Relaxed structures: Ti2Ru

In Ti2Ru, every Ti atom was replaced by Zr or Hf. Each began in the structure of Ti2Ru, and the atoms and the lattice relaxed within its symmetry.

Ti2Ru (I4/mmm), relaxed in vdW-DF-cx (VASP):
{"group": "I4/mmm", "cell": {"a": 3.056, "c": 9.53}, "sites": [["Ru", "2a", 0, 0, 0], ["Ti", "4e", 0, 0, 0.3428]]}

Ti2Ru (I4/mmm), relaxed in vdW-DF3-opt1 (Quantum ESPRESSO):
{"group": "I4/mmm", "cell": {"a": 3.057, "c": 9.532}, "sites": [["Ru", "2a", 0, 0, 0], ["Ti", "4e", 0, 0, 0.3427]]}

Ti2Ru (I4/mmm), relaxed in SCAN (VASP):
{"group": "I4/mmm", "cell": {"a": 3.061, "c": 9.595}, "sites": [["Ru", "2a", 0, 0, 0], ["Ti", "4e", 0, 0, 0.3451]]}

Zr2Ru (I4/mmm), relaxed in PBEsol (our DFT code):
{"group": "I4/mmm", "cell": {"a": 3.26, "c": 10.421}, "sites": [["Ru", "2a", 0, 0, 0], ["Zr", "4e", 0, 0, 0.3474]]}

Zr2Ru (I4/mmm), relaxed in vdW-DF-cx (VASP):
{"group": "I4/mmm", "cell": {"a": 3.265, "c": 10.439}, "sites": [["Ru", "2a", 0, 0, 0], ["Zr", "4e", 0, 0, 0.3472]]}

Zr2Ru (I4/mmm), relaxed in vdW-DF3-opt1 (Quantum ESPRESSO):
{"group": "I4/mmm", "cell": {"a": 3.267, "c": 10.446}, "sites": [["Ru", "2a", 0, 0, 0], ["Zr", "4e", 0, 0, 0.3472]]}

Zr2Ru (I4/mmm), relaxed in SCAN (VASP):
{"group": "I4/mmm", "cell": {"a": 3.277, "c": 10.565}, "sites": [["Ru", "2a", 0, 0, 0], ["Zr", "4e", 0, 0, 0.3487]]}

Hf2Ru (I4/mmm), relaxed in vdW-DF3-opt1 (Quantum ESPRESSO):
{"group": "I4/mmm", "cell": {"a": 3.225, "c": 10.363}, "sites": [["Hf", "4e", 0, 0, 0.3469], ["Ru", "2a", 0, 0, 0]]}

Hf2Ru (I4/mmm), relaxed in SCAN (VASP):
{"group": "I4/mmm", "cell": {"a": 3.215, "c": 10.388}, "sites": [["Hf", "4e", 0, 0, 0.3476], ["Ru", "2a", 0, 0, 0]]}

Hf2Ru (I4/mmm), held on the lattice of Ti2Ru, relaxed in r2SCAN (our DFT code):
{"group": "I4/mmm", "cell": {"a": 3.076, "c": 9.621}, "sites": [["Hf", "4e", 0, 0, 0.3434], ["Ru", "2a", 0, 0, 0]]}

Hf2Ru (I4/mmm), held on the lattice of Ti2Ru, relaxed in PBEsol (our DFT code):
{"group": "I4/mmm", "cell": {"a": 3.053, "c": 9.517}, "sites": [["Hf", "4e", 0, 0, 0.3425], ["Ru", "2a", 0, 0, 0]]}

Hf2Ru (I4/mmm), held on the lattice of Ti2Ru, relaxed in vdW-DF3-opt1 (Quantum ESPRESSO):
{"group": "I4/mmm", "cell": {"a": 3.057, "c": 9.533}, "sites": [["Hf", "4e", 0, 0, 0.3426], ["Ru", "2a", 0, 0, 0]]}

Hf2Ru (I4/mmm), held on the lattice of Ti2Ru, relaxed in SCAN (VASP):
{"group": "I4/mmm", "cell": {"a": 3.061, "c": 9.595}, "sites": [["Hf", "4e", 0, 0, 0.3431], ["Ru", "2a", 0, 0, 0]]}
